Relaxed structures: Pd2AsTe

In Pd2AsTe, every Pd atom was replaced by Cu or Pt. Each began in the structure of Pd2AsTe, and the atoms and the lattice relaxed within its symmetry.

Pd2AsTe (P-6m2), relaxed in AM05 (Quantum ESPRESSO):
{"group": "P-6m2", "cell": {"a": 3.976, "c": 5.628}, "sites": [["As", "1a", 0, 0, 0], ["Pd", "2i", "2/3", "1/3", 0.2367], ["Te", "1d", "1/3", "2/3", 0.5]]}

Pd2AsTe (P-6m2), relaxed in mBEEF (VASP):
{"group": "P-6m2", "cell": {"a": 3.952, "c": 5.61}, "sites": [["As", "1a", 0, 0, 0], ["Pd", "2i", "2/3", "1/3", 0.2385], ["Te", "1d", "1/3", "2/3", 0.5]]}

Pd2AsTe (P-6m2), relaxed in SCAN (VASP):
{"group": "P-6m2", "cell": {"a": 3.962, "c": 5.639}, "sites": [["As", "1a", 0, 0, 0], ["Pd", "2i", "2/3", "1/3", 0.2373], ["Te", "1d", "1/3", "2/3", 0.5]]}

Pd2AsTe (P-6m2), relaxed in HISS (our DFT code):
{"group": "P-6m2", "cell": {"a": 3.953, "c": 5.687}, "sites": [["As", "1a", 0, 0, 0], ["Pd", "2i", "2/3", "1/3", 0.2378], ["Te", "1d", "1/3", "2/3", 0.5]]}

Cu2AsTe (P-6m2), relaxed in PBEsol (our DFT code):
{"group": "P-6m2", "cell": {"a": 3.99, "c": 5.103}, "sites": [["As", "1a", 0, 0, 0], ["Cu", "2i", "2/3", "1/3", 0.2364], ["Te", "1d", "1/3", "2/3", 0.5]]}

Cu2AsTe (P-6m2), relaxed in AM05 (Quantum ESPRESSO):
{"group": "P-6m2", "cell": {"a": 3.992, "c": 5.09}, "sites": [["As", "1a", 0, 0, 0], ["Cu", "2i", "2/3", "1/3", 0.236], ["Te", "1d", "1/3", "2/3", 0.5]]}

Cu2AsTe (P-6m2), relaxed in mBEEF (VASP):
{"group": "P-6m2", "cell": {"a": 3.964, "c": 5.129}, "sites": [["As", "1a", 0, 0, 0], ["Cu", "2i", "2/3", "1/3", 0.236], ["Te", "1d", "1/3", "2/3", 0.5]]}

Cu2AsTe (P-6m2), relaxed in SCAN (VASP):
{"group": "P-6m2", "cell": {"a": 3.977, "c": 5.117}, "sites": [["As", "1a", 0, 0, 0], ["Cu", "2i", "2/3", "1/3", 0.2359], ["Te", "1d", "1/3", "2/3", 0.5]]}

Cu2AsTe (P-6m2), relaxed in HSE06 (our DFT code):
{"group": "P-6m2", "cell": {"a": 4.025, "c": 5.195}, "sites": [["As", "1a", 0, 0, 0], ["Cu", "2i", "2/3", "1/3", 0.2361], ["Te", "1d", "1/3", "2/3", 0.5]]}

Cu2AsTe (P-6m2), relaxed in HISS (our DFT code):
{"group": "P-6m2", "cell": {"a": 4.017, "c": 5.181}, "sites": [["As", "1a", 0, 0, 0], ["Cu", "2i", "2/3", "1/3", 0.2363], ["Te", "1d", "1/3", "2/3", 0.5]]}

Pt2AsTe (P-6m2), unstable to distortion according to a learned potential, relaxed in PBEsol (our DFT code):
{"group": "P-6m2", "cell": {"a": 4.05, "c": 5.507}, "sites": [["As", "1a", 0, 0, 0], ["Pt", "2i", "2/3", "1/3", 0.2411], ["Te", "1d", "1/3", "2/3", 0.5]]}

Pt2AsTe (P-6m2), unstable to distortion according to a learned potential, relaxed in AM05 (Quantum ESPRESSO):
{"group": "P-6m2", "cell": {"a": 4.057, "c": 5.51}, "sites": [["As", "1a", 0, 0, 0], ["Pt", "2i", "2/3", "1/3", 0.2402], ["Te", "1d", "1/3", "2/3", 0.5]]}

Pt2AsTe (P-6m2), unstable to distortion according to a learned potential, relaxed in mBEEF (VASP):
{"group": "P-6m2", "cell": {"a": 4.033, "c": 5.428}, "sites": [["As", "1a", 0, 0, 0], ["Pt", "2i", "2/3", "1/3", 0.2422], ["Te", "1d", "1/3", "2/3", 0.5]]}

Pt2AsTe (P-6m2), unstable to distortion according to a learned potential, relaxed in SCAN (VASP):
{"group": "P-6m2", "cell": {"a": 4.043, "c": 5.446}, "sites": [["As", "1a", 0, 0, 0], ["Pt", "2i", "2/3", "1/3", 0.2414], ["Te", "1d", "1/3", "2/3", 0.5]]}

Pt2AsTe (P-6m2), unstable to distortion according to a learned potential, relaxed in HSE06 (our DFT code):
{"group": "P-6m2", "cell": {"a": 4.032, "c": 5.585}, "sites": [["As", "1a", 0, 0, 0], ["Pt", "2i", "2/3", "1/3", 0.24], ["Te", "1d", "1/3", "2/3", 0.5]]}

Pt2AsTe (P-6m2), unstable to distortion according to a learned potential, relaxed in HISS (our DFT code):
{"group": "P-6m2", "cell": {"a": 3.994, "c": 5.634}, "sites": [["As", "1a", 0, 0, 0], ["Pt", "2i", "2/3", "1/3", 0.2389], ["Te", "1d", "1/3", "2/3", 0.5]]}

Cu2AsTe (P-6m2), held on the lattice of Pd2AsTe, relaxed in r2SCAN (our DFT code):
{"group": "P-6m2", "cell": {"a": 3.98, "c": 5.73}, "sites": [["As", "1a", 0, 0, 0], ["Cu", "2i", "2/3", "1/3", 0.2197], ["Te", "1d", "1/3", "2/3", 0.5]]}

Cu2AsTe (P-6m2), held on the lattice of Pd2AsTe, relaxed in PBEsol (our DFT code):
{"group": "P-6m2", "cell": {"a": 3.967, "c": 5.609}, "sites": [["As", "1a", 0, 0, 0], ["Cu", "2i", "2/3", "1/3", 0.2233], ["Te", "1d", "1/3", "2/3", 0.5]]}

Cu2AsTe (P-6m2), held on the lattice of Pd2AsTe, relaxed in AM05 (Quantum ESPRESSO):
{"group": "P-6m2", "cell": {"a": 3.976, "c": 5.627}, "sites": [["As", "1a", 0, 0, 0], ["Cu", "2i", "2/3", "1/3", 0.2223], ["Te", "1d", "1/3", "2/3", 0.5]]}

Cu2AsTe (P-6m2), held on the lattice of Pd2AsTe, relaxed in mBEEF (VASP):
{"group": "P-6m2", "cell": {"a": 3.952, "c": 5.611}, "sites": [["As", "1a", 0, 0, 0], ["Cu", "2i", "2/3", "1/3", 0.2241], ["Te", "1d", "1/3", "2/3", 0.5]]}

Cu2AsTe (P-6m2), held on the lattice of Pd2AsTe, relaxed in SCAN (VASP):
{"group": "P-6m2", "cell": {"a": 3.962, "c": 5.638}, "sites": [["As", "1a", 0, 0, 0], ["Cu", "2i", "2/3", "1/3", 0.2223], ["Te", "1d", "1/3", "2/3", 0.5]]}

Cu2AsTe (P-6m2), held on the lattice of Pd2AsTe, relaxed in HSE06 (our DFT code):
{"group": "P-6m2", "cell": {"a": 3.965, "c": 5.69}, "sites": [["As", "1a", 0, 0, 0], ["Cu", "2i", "2/3", "1/3", 0.2255], ["Te", "1d", "1/3", "2/3", 0.5]]}

Cu2AsTe (P-6m2), held on the lattice of Pd2AsTe, relaxed in HISS (our DFT code):
{"group": "P-6m2", "cell": {"a": 3.954, "c": 5.684}, "sites": [["As", "1a", 0, 0, 0], ["Cu", "2i", "2/3", "1/3", 0.2258], ["Te", "1d", "1/3", "2/3", 0.5]]}
